Relaxed structures from a DFT study of an adlayer of SiH3 on Cu(111)

They can include metastable forms and reference structures, such as a clean host or a free molecule. Learned potentials proposed many of the starting structures, and made any amorphous part.

A slab (Cu64H21Si7), relaxed in rev-vdW-DF2 with the first 32 atoms held:
92
Lattice="10.2041 0 0 -5.102 8.837 0 0 0 22.5" pbc="T T F"
Cu 1.276 0.736 6
Cu 3.826 0.736 6
Cu 6.378 0.736 6
Cu 8.929 0.736 6
Cu 0 2.946 6
Cu 2.551 2.946 6
Cu 5.102 2.946 6
Cu 7.653 2.946 6
Cu -1.276 5.155 6
Cu 1.275 5.155 6
Cu 3.826 5.155 6
Cu 6.378 5.155 6
Cu -2.551 7.364 6
Cu 0 7.364 6
Cu 2.551 7.364 6
Cu 5.102 7.364 6
Cu 0 0 8.083
Cu 2.551 0 8.083
Cu 5.102 0 8.083
Cu 7.653 0 8.083
Cu -1.276 2.209 8.083
Cu 1.275 2.209 8.083
Cu 3.826 2.209 8.083
Cu 6.378 2.209 8.083
Cu -2.551 4.418 8.083
Cu 0 4.418 8.083
Cu 2.551 4.418 8.083
Cu 5.102 4.418 8.083
Cu -3.827 6.628 8.083
Cu -1.276 6.628 8.083
Cu 1.276 6.628 8.083
Cu 3.826 6.628 8.083
Cu 1.243 3.693 10.114
Cu 3.811 3.695 10.111
Cu 2.53 5.917 10.112
Cu -0.019 1.481 10.155
Cu 2.539 1.492 10.187
Cu 5.058 1.46 10.159
Cu 7.626 1.489 10.157
Cu -1.319 3.723 10.154
Cu 6.352 3.706 10.158
Cu -2.573 5.901 10.211
Cu -0.032 5.9 10.18
Cu 5.07 5.919 10.19
Cu -3.85 8.12 10.207
Cu -1.3 8.116 10.207
Cu 1.245 8.113 10.156
Cu 3.835 8.118 10.159
Cu -0.049 3.01 12.148
Cu 6.322 0.751 12.198
Cu 8.9 0.764 12.198
Cu 2.504 3.026 12.191
Cu 5.026 2.953 12.152
Cu 7.6 2.988 12.201
Cu 1.28 5.162 12.187
Cu 3.737 5.153 12.202
Cu 0 7.366 12.249
Cu 2.543 7.372 12.153
Cu 1.236 0.811 12.256
Cu 6.291 5.158 12.25
Cu -2.592 7.391 12.283
Cu 3.772 0.787 12.384
Cu -1.284 5.178 12.385
Cu 5.051 7.375 12.379
H 6.618 0.748 13.97
H 8.751 1.007 13.964
H 0.963 1.233 13.955
H 7.466 2.729 13.984
H 6.096 4.708 13.955
H 0.51 7.419 13.951
Si 2.443 0.833 14.331
Si 5.169 1.211 14.278
Si -1.592 3.733 14.269
Si 2.562 4.457 14.319
Si 5.682 6.186 14.319
Si -0.556 6.315 14.318
Si 3.982 8.36 14.273
H 2.726 7.79 14.85
H 5.305 2.578 14.867
H -0.488 2.924 14.875
H 1.424 3.647 14.853
H 2.394 5.803 14.944
H 3.779 3.877 14.96
H -3.417 6.686 15.171
H -1.537 7.011 15.187
H -2.794 8.477 15.199
H 2.769 1.945 15.274
H 0.244 5.47 15.255
H 4.565 5.92 15.274
H 4.858 0.271 15.41
H -2.229 4.504 15.393
H 4.939 8.565 15.413

A slab (Cu64H21Si7), relaxed in rev-vdW-DF2 with the first 32 atoms held:
92
Lattice="10.2041 0 0 -5.102 8.837 0 0 0 22.5" pbc="T T F"
Cu 1.276 0.736 6
Cu 3.826 0.736 6
Cu 6.378 0.736 6
Cu 8.929 0.736 6
Cu 0 2.946 6
Cu 2.551 2.946 6
Cu 5.102 2.946 6
Cu 7.653 2.946 6
Cu -1.276 5.155 6
Cu 1.275 5.155 6
Cu 3.826 5.155 6
Cu 6.378 5.155 6
Cu -2.551 7.364 6
Cu 0 7.364 6
Cu 2.551 7.364 6
Cu 5.102 7.364 6
Cu 0 0 8.083
Cu 2.551 0 8.083
Cu 5.102 0 8.083
Cu 7.653 0 8.083
Cu -1.276 2.209 8.083
Cu 1.275 2.209 8.083
Cu 3.826 2.209 8.083
Cu 6.378 2.209 8.083
Cu -2.551 4.418 8.083
Cu 0 4.418 8.083
Cu 2.551 4.418 8.083
Cu 5.102 4.418 8.083
Cu -3.827 6.628 8.083
Cu -1.276 6.628 8.083
Cu 1.276 6.628 8.083
Cu 3.826 6.628 8.083
Cu 1.243 3.693 10.114
Cu 3.811 3.695 10.111
Cu 2.53 5.917 10.112
Cu -0.019 1.481 10.155
Cu 2.539 1.491 10.186
Cu 5.058 1.46 10.159
Cu 7.626 1.489 10.157
Cu -1.319 3.722 10.154
Cu 6.352 3.706 10.158
Cu -2.573 5.901 10.212
Cu -0.033 5.901 10.179
Cu 5.07 5.92 10.19
Cu -3.85 8.12 10.207
Cu -1.3 8.116 10.207
Cu 1.245 8.113 10.156
Cu 3.835 8.118 10.159
Cu -0.049 3.01 12.149
Cu 6.322 0.751 12.198
Cu 8.9 0.764 12.198
Cu 2.504 3.025 12.191
Cu 5.026 2.953 12.152
Cu 7.6 2.989 12.201
Cu 1.28 5.162 12.187
Cu 3.737 5.153 12.203
Cu 0 7.366 12.248
Cu 2.543 7.371 12.152
Cu 1.236 0.811 12.256
Cu 6.291 5.158 12.25
Cu -2.592 7.391 12.284
Cu 3.772 0.786 12.385
Cu -1.284 5.178 12.386
Cu 5.051 7.375 12.38
H 6.619 0.748 13.97
H 8.75 1.007 13.962
H 0.963 1.236 13.954
H 7.464 2.729 13.984
H 6.096 4.708 13.956
H 0.51 7.42 13.951
Si 2.442 0.834 14.331
Si 5.169 1.212 14.278
Si -1.593 3.732 14.27
Si 2.566 4.457 14.318
Si 5.683 6.186 14.32
Si -0.555 6.316 14.319
Si 3.983 8.36 14.273
H 1.428 3.646 14.848
H 5.306 2.58 14.865
H -0.489 2.923 14.876
H 2.395 5.803 14.942
H 2.728 7.79 14.852
H 3.782 3.878 14.963
H -3.415 6.684 15.171
H -1.536 7.013 15.186
H -2.796 8.477 15.199
H 2.768 1.945 15.275
H 0.245 5.471 15.255
H 4.566 5.923 15.275
H 4.858 0.273 15.41
H -2.229 4.504 15.394
H 4.941 8.568 15.412

A slab (Cu64H21Si7), relaxed in rev-vdW-DF2 with the first 32 atoms held:
92
Lattice="10.2041 0 0 -5.102 8.837 0 0 0 22.5" pbc="T T F"
Cu 1.276 0.736 6
Cu 3.826 0.736 6
Cu 6.378 0.736 6
Cu 8.929 0.736 6
Cu 0 2.946 6
Cu 2.551 2.946 6
Cu 5.102 2.946 6
Cu 7.653 2.946 6
Cu -1.276 5.155 6
Cu 1.275 5.155 6
Cu 3.826 5.155 6
Cu 6.378 5.155 6
Cu -2.551 7.364 6
Cu 0 7.364 6
Cu 2.551 7.364 6
Cu 5.102 7.364 6
Cu 0 0 8.083
Cu 2.551 0 8.083
Cu 5.102 0 8.083
Cu 7.653 0 8.083
Cu -1.276 2.209 8.083
Cu 1.275 2.209 8.083
Cu 3.826 2.209 8.083
Cu 6.378 2.209 8.083
Cu -2.551 4.418 8.083
Cu 0 4.418 8.083
Cu 2.551 4.418 8.083
Cu 5.102 4.418 8.083
Cu -3.827 6.628 8.083
Cu -1.276 6.628 8.083
Cu 1.276 6.628 8.083
Cu 3.826 6.628 8.083
Cu 1.243 3.692 10.114
Cu 3.812 3.694 10.111
Cu 2.531 5.917 10.112
Cu -0.018 1.481 10.155
Cu 2.539 1.491 10.186
Cu 5.058 1.46 10.159
Cu 7.627 1.488 10.157
Cu -1.318 3.722 10.154
Cu 6.353 3.705 10.158
Cu -2.572 5.9 10.211
Cu -0.032 5.9 10.179
Cu 5.071 5.919 10.19
Cu -3.849 8.12 10.207
Cu -1.299 8.115 10.207
Cu 1.245 8.113 10.155
Cu 3.836 8.117 10.159
Cu -0.047 3.009 12.148
Cu 6.323 0.75 12.198
Cu 8.901 0.763 12.198
Cu 2.505 3.024 12.19
Cu 5.027 2.952 12.152
Cu 7.602 2.987 12.201
Cu 1.281 5.162 12.187
Cu 3.738 5.152 12.202
Cu 6.292 5.157 12.25
Cu 0 7.365 12.248
Cu 2.543 7.371 12.152
Cu 1.236 0.81 12.256
Cu -2.591 7.39 12.283
Cu 3.773 0.785 12.384
Cu -1.283 5.177 12.385
Cu 5.051 7.374 12.38
H 6.619 0.747 13.971
H 8.752 1.007 13.963
H 0.964 1.232 13.954
H 7.467 2.729 13.984
H 6.096 4.707 13.955
H 0.515 7.416 13.95
Si 2.444 0.831 14.331
Si 5.169 1.21 14.278
Si -1.59 3.733 14.27
Si 2.566 4.455 14.318
Si 5.683 6.184 14.319
Si -0.552 6.314 14.319
Si 3.983 8.36 14.272
H 1.428 3.644 14.848
H 5.305 2.578 14.866
H -0.488 2.922 14.877
H 2.396 5.8 14.944
H 2.727 7.79 14.851
H 3.782 3.874 14.962
H -3.416 6.683 15.172
H -1.533 7.01 15.187
H -2.791 8.473 15.198
H 2.769 1.942 15.274
H 0.247 5.468 15.255
H 4.566 5.921 15.273
H 4.859 0.271 15.41
H -2.227 4.505 15.392
H 4.942 8.565 15.411

A slab (Cu64H21Si7), relaxed in rev-vdW-DF2 with the first 32 atoms held:
92
Lattice="10.2041 0 0 -5.102 8.837 0 0 0 22.5" pbc="T T F"
Cu 1.276 0.736 6
Cu 3.826 0.736 6
Cu 6.378 0.736 6
Cu 8.929 0.736 6
Cu 0 2.946 6
Cu 2.551 2.946 6
Cu 5.102 2.946 6
Cu 7.653 2.946 6
Cu -1.276 5.155 6
Cu 1.275 5.155 6
Cu 3.826 5.155 6
Cu 6.378 5.155 6
Cu -2.551 7.364 6
Cu 0 7.364 6
Cu 2.551 7.364 6
Cu 5.102 7.364 6
Cu 0 0 8.083
Cu 2.551 0 8.083
Cu 5.102 0 8.083
Cu 7.653 0 8.083
Cu -1.276 2.209 8.083
Cu 1.275 2.209 8.083
Cu 3.826 2.209 8.083
Cu 6.378 2.209 8.083
Cu -2.551 4.418 8.083
Cu 0 4.418 8.083
Cu 2.551 4.418 8.083
Cu 5.102 4.418 8.083
Cu -3.827 6.628 8.083
Cu -1.276 6.628 8.083
Cu 1.276 6.628 8.083
Cu 3.826 6.628 8.083
Cu -0.028 1.49 10.149
Cu 2.526 1.49 10.082
Cu 5.088 1.468 10.143
Cu 1.265 3.719 10.14
Cu 3.807 3.698 10.149
Cu -3.877 8.122 10.142
Cu -1.3 8.108 10.149
Cu 7.619 1.466 10.195
Cu -1.311 3.693 10.157
Cu 6.359 3.707 10.153
Cu -2.566 5.9 10.154
Cu 0 5.907 10.198
Cu 2.522 5.906 10.203
Cu 5.057 5.926 10.189
Cu 1.248 8.12 10.205
Cu 3.808 8.117 10.206
Cu 1.281 0.788 12.19
Cu 3.737 0.787 12.174
Cu 8.938 0.792 12.247
Cu 2.507 2.92 12.177
Cu 5.072 2.938 12.164
Cu -0.017 3.001 12.157
Cu 7.622 2.963 12.21
Cu 3.777 5.13 12.244
Cu -1.312 5.193 12.213
Cu 6.323 5.178 12.202
Cu -2.63 7.401 12.162
Cu -0.089 7.421 12.25
Cu 2.504 7.392 12.272
Cu 6.308 0.768 12.389
Cu 1.244 5.16 12.387
Cu 5.066 7.406 12.38
H 4.066 4.704 13.943
H 9.145 1.238 13.954
H 7.768 3.209 14
H 6.475 4.935 13.972
H -1.592 5.192 13.992
H -0.587 7.36 13.954
Si 2.472 1.482 14.299
Si 6.624 2.203 14.283
Si -0.141 4.728 14.287
Si 2.588 5.107 14.324
Si 6.143 6.42 14.276
Si 0.483 8.46 14.319
Si 4.449 8.597 14.318
H 3.606 2.293 14.839
H 2.636 0.135 14.925
H 1.251 2.062 14.934
H 5.525 3.011 14.899
H -0.275 3.363 14.883
H -2.806 6.987 14.858
H 2.728 6.298 15.194
H 1.464 7.763 15.185
H 3.343 8.1 15.17
H 0.468 0.014 15.272
H 4.789 0.471 15.255
H 2.259 3.994 15.265
H 7.261 1.421 15.398
H 0.184 5.671 15.413
H 5.178 6.221 15.411

A slab (Cu64H24Si8), relaxed in rev-vdW-DF2 with the first 32 atoms held:
96
Lattice="10.2041 0 0 -5.102 8.837 0 0 0 22.5" pbc="T T F"
Cu 1.276 0.736 6
Cu 3.826 0.736 6
Cu 6.378 0.736 6
Cu 8.929 0.736 6
Cu 0 2.946 6
Cu 2.551 2.946 6
Cu 5.102 2.946 6
Cu 7.653 2.946 6
Cu -1.276 5.155 6
Cu 1.275 5.155 6
Cu 3.826 5.155 6
Cu 6.378 5.155 6
Cu -2.551 7.364 6
Cu 0 7.364 6
Cu 2.551 7.364 6
Cu 5.102 7.364 6
Cu 0 0 8.083
Cu 2.551 0 8.083
Cu 5.102 0 8.083
Cu 7.653 0 8.083
Cu -1.276 2.209 8.083
Cu 1.275 2.209 8.083
Cu 3.826 2.209 8.083
Cu 6.378 2.209 8.083
Cu -2.551 4.418 8.083
Cu 0 4.418 8.083
Cu 2.551 4.418 8.083
Cu 5.102 4.418 8.083
Cu -3.827 6.628 8.083
Cu -1.276 6.628 8.083
Cu 1.276 6.628 8.083
Cu 3.826 6.628 8.083
Cu 1.212 3.668 10.123
Cu 3.812 3.668 10.096
Cu 2.553 5.885 10.111
Cu -0.044 1.467 10.197
Cu 2.507 1.471 10.153
Cu 5.1 1.488 10.163
Cu 7.626 1.482 10.205
Cu -1.318 3.683 10.204
Cu 6.381 3.698 10.178
Cu -2.562 5.91 10.184
Cu -0.026 5.937 10.152
Cu 5.114 5.902 10.157
Cu -3.842 8.12 10.195
Cu -1.266 8.112 10.187
Cu 1.263 8.125 10.202
Cu 3.832 8.086 10.181
Cu 2.478 3.001 12.103
Cu 3.853 5.125 12.136
Cu 1.244 5.153 12.105
Cu 8.846 0.682 12.249
Cu 3.797 0.825 12.165
Cu 5.076 2.99 12.205
Cu -1.259 5.182 12.198
Cu 2.508 7.274 12.154
Cu -2.554 7.434 12.227
Cu 6.284 0.742 12.307
Cu 1.155 0.782 12.319
Cu -0.095 2.924 12.271
Cu 6.409 5.162 12.25
Cu 5.138 7.316 12.318
Cu 7.571 2.915 12.392
Cu 0.015 7.371 12.404
H 2.275 3.008 13.751
H -1.343 4.849 13.811
H 8.373 0.508 13.924
H 3.672 1.077 13.911
H 2.617 6.956 13.859
H -2.218 7.501 13.902
H -0.144 3.086 14.044
H 6.685 4.99 13.957
Si 2.444 0.161 14.142
H 6.202 0.902 14.059
Si 3.437 4.008 14.115
Si 3.823 7.903 14.123
Si -0.331 5.978 14.303
Si 5.733 6.164 14.371
Si 0.618 1.835 14.546
Si 0.542 8.382 14.584
Si 7.362 2.838 14.812
H 0.819 5.207 14.862
H 4.217 3.075 14.981
H 2.657 4.872 15.056
H 4.763 5.424 15.246
H -0.339 1.041 15.36
H 6.006 3.059 15.397
H -3.661 6.904 15.386
H 4.591 0.037 15.519
H 7.819 1.581 15.493
H -1.991 3.899 15.462
H -1.169 6.38 15.49
H 1.612 7.863 15.493
H 2.322 0.022 15.634
H 1.531 2.438 15.575
H 3.96 7.853 15.618

A slab (Cu64H24Si8), relaxed in rev-vdW-DF2 with the first 32 atoms held:
96
Lattice="10.2041 0 0 -5.102 8.837 0 0 0 22.5" pbc="T T F"
Cu 1.276 0.736 6
Cu 3.826 0.736 6
Cu 6.378 0.736 6
Cu 8.929 0.736 6
Cu 0 2.946 6
Cu 2.551 2.946 6
Cu 5.102 2.946 6
Cu 7.653 2.946 6
Cu -1.276 5.155 6
Cu 1.275 5.155 6
Cu 3.826 5.155 6
Cu 6.378 5.155 6
Cu -2.551 7.364 6
Cu 0 7.364 6
Cu 2.551 7.364 6
Cu 5.102 7.364 6
Cu 0 0 8.083
Cu 2.551 0 8.083
Cu 5.102 0 8.083
Cu 7.653 0 8.083
Cu -1.276 2.209 8.083
Cu 1.275 2.209 8.083
Cu 3.826 2.209 8.083
Cu 6.378 2.209 8.083
Cu -2.551 4.418 8.083
Cu 0 4.418 8.083
Cu 2.551 4.418 8.083
Cu 5.102 4.418 8.083
Cu -3.827 6.628 8.083
Cu -1.276 6.628 8.083
Cu 1.276 6.628 8.083
Cu 3.826 6.628 8.083
Cu 2.547 1.467 10.143
Cu 5.05 1.493 10.15
Cu -1.288 3.684 10.148
Cu -2.59 5.914 10.137
Cu -3.848 8.119 10.149
Cu -0.029 1.475 10.159
Cu 7.616 1.506 10.172
Cu 1.253 3.701 10.156
Cu 3.797 3.689 10.161
Cu 6.333 3.699 10.17
Cu -0.031 5.9 10.17
Cu 2.545 5.91 10.197
Cu 5.066 5.893 10.151
Cu -1.314 8.096 10.187
Cu 1.248 8.117 10.16
Cu 3.778 8.123 10.166
Cu 1.271 0.748 12.211
Cu 6.288 0.811 12.196
Cu 8.858 0.798 12.22
Cu 2.532 2.916 12.195
Cu -0.055 2.974 12.221
Cu 7.603 3.036 12.245
Cu 1.236 5.149 12.215
Cu -1.355 5.18 12.197
Cu -0.047 7.367 12.245
Cu 5 7.395 12.179
Cu 3.806 0.708 12.312
Cu 5.047 2.956 12.312
Cu 3.797 5.09 12.292
Cu 6.318 5.163 12.268
Cu -2.578 7.416 12.346
Cu 2.484 7.405 12.323
H 6.266 6.67 13.014
H 8.806 1.122 13.95
H 1.263 4.844 13.963
H 0.006 3.077 14.074
Si 1.097 2.004 14.167
Si 1.594 6.345 14.23
Si 3.381 8.453 14.255
Si 5.359 1.264 14.365
Si -1.963 4.517 14.399
Si 4.545 4.57 14.533
H 2.277 2.755 14.694
Si -2.431 8.01 14.651
H 7.97 3.089 14.774
H 4.199 2.034 14.884
H 5.759 3.759 14.851
H 5.037 5.944 14.887
H 4.591 7.87 14.894
H 6.58 1.853 14.989
H -0.645 4.847 15.028
H 0.442 6.886 14.994
H 0.112 8.758 14.995
H -2.97 5.353 15.104
H 2.866 0.535 15.223
H 0.558 1.109 15.232
H 2.707 6.216 15.226
H -3.739 7.553 15.212
H -1.372 7.158 15.268
H 2.373 8.648 15.342
Si 3.313 4.095 16.523
H 1.828 4.254 16.512
H 3.636 2.742 17.073
H 3.871 5.127 17.46

A slab (Cu64H24Si8), relaxed in rev-vdW-DF2 with the first 32 atoms held:
96
Lattice="10.2041 0 0 -5.102 8.837 0 0 0 22.5" pbc="T T F"
Cu 1.276 0.736 6
Cu 3.826 0.736 6
Cu 6.378 0.736 6
Cu 8.929 0.736 6
Cu 0 2.946 6
Cu 2.551 2.946 6
Cu 5.102 2.946 6
Cu 7.653 2.946 6
Cu -1.276 5.155 6
Cu 1.275 5.155 6
Cu 3.826 5.155 6
Cu 6.378 5.155 6
Cu -2.551 7.364 6
Cu 0 7.364 6
Cu 2.551 7.364 6
Cu 5.102 7.364 6
Cu 0 0 8.083
Cu 2.551 0 8.083
Cu 5.102 0 8.083
Cu 7.653 0 8.083
Cu -1.276 2.209 8.083
Cu 1.275 2.209 8.083
Cu 3.826 2.209 8.083
Cu 6.378 2.209 8.083
Cu -2.551 4.418 8.083
Cu 0 4.418 8.083
Cu 2.551 4.418 8.083
Cu 5.102 4.418 8.083
Cu -3.827 6.628 8.083
Cu -1.276 6.628 8.083
Cu 1.276 6.628 8.083
Cu 3.826 6.628 8.083
Cu 2.515 1.487 10.144
Cu -1.28 3.699 10.135
Cu 1.258 3.715 10.133
Cu -0.015 5.928 10.149
Cu 2.526 5.919 10.145
Cu -0.041 1.466 10.158
Cu 5.069 1.499 10.163
Cu 7.656 1.478 10.177
Cu 3.808 3.692 10.164
Cu 6.369 3.682 10.163
Cu -2.577 5.91 10.187
Cu 5.078 5.891 10.18
Cu -3.856 8.095 10.194
Cu -1.318 8.116 10.197
Cu 1.246 8.125 10.165
Cu 3.798 8.108 10.202
Cu 1.237 0.743 12.208
Cu 3.749 0.828 12.197
Cu 6.343 0.787 12.164
Cu 0.044 2.914 12.151
Cu 7.66 2.937 12.179
Cu 2.508 2.997 12.211
Cu -1.271 5.202 12.189
Cu 3.723 5.181 12.22
Cu 6.339 5.154 12.228
Cu -0.085 7.403 12.243
Cu 5.065 3.038 12.277
Cu 1.236 5.172 12.256
Cu 5.045 7.349 12.252
Cu 2.475 7.397 12.254
Cu 8.912 0.698 12.41
Cu -2.604 7.399 12.368
H 6.25 0.674 13.834
H 3.753 0.898 13.916
H -0.056 2.711 13.879
H 7.855 2.828 13.93
H 6.721 5.062 13.867
H 4.852 6.933 13.878
Si -1.135 3.824 14.003
H 0.016 7.715 14.022
H 2.249 7.607 14.053
Si 5.092 1.624 14.251
Si 2.003 6.089 14.269
Si -3.934 7.49 14.334
Si 2.161 2.839 14.502
Si 5.692 4.012 14.453
Si -1.41 7.322 14.457
Si 8.775 0.533 14.839
H 1.645 1.552 15.048
H -4.094 8.818 14.964
H 4.615 4.816 15.073
H 3.181 5.688 15.086
H 3.525 2.889 15.167
H -1.289 6.078 15.248
H 0.854 6.08 15.225
H 1.405 3.883 15.27
H 7.446 0.951 15.397
H -0.487 1.483 15.524
H -1.081 4.117 15.463
H -3.731 6.518 15.469
H 3.921 8.048 15.516
H -1.685 8.392 15.481
H 6.606 3.605 15.58
H 5.169 1.342 15.723
